Relaxed crystal structures

Mn3TeO6 (R-3), relaxed in r2SCAN+U+rVV10:
{"group": "R-3", "cell": {"a": 8.857, "c": 10.671}, "sites": [["Mn", "18f", 0.0385, 0.2644, 0.213], ["Te", "3a", 0, 0, 0], ["Te", "3b", 0, 0, 0.5], ["O", "18f", 0.0262, 0.1833, 0.8887], ["O", "18f", 0.0299, 0.1972, 0.4028]]}
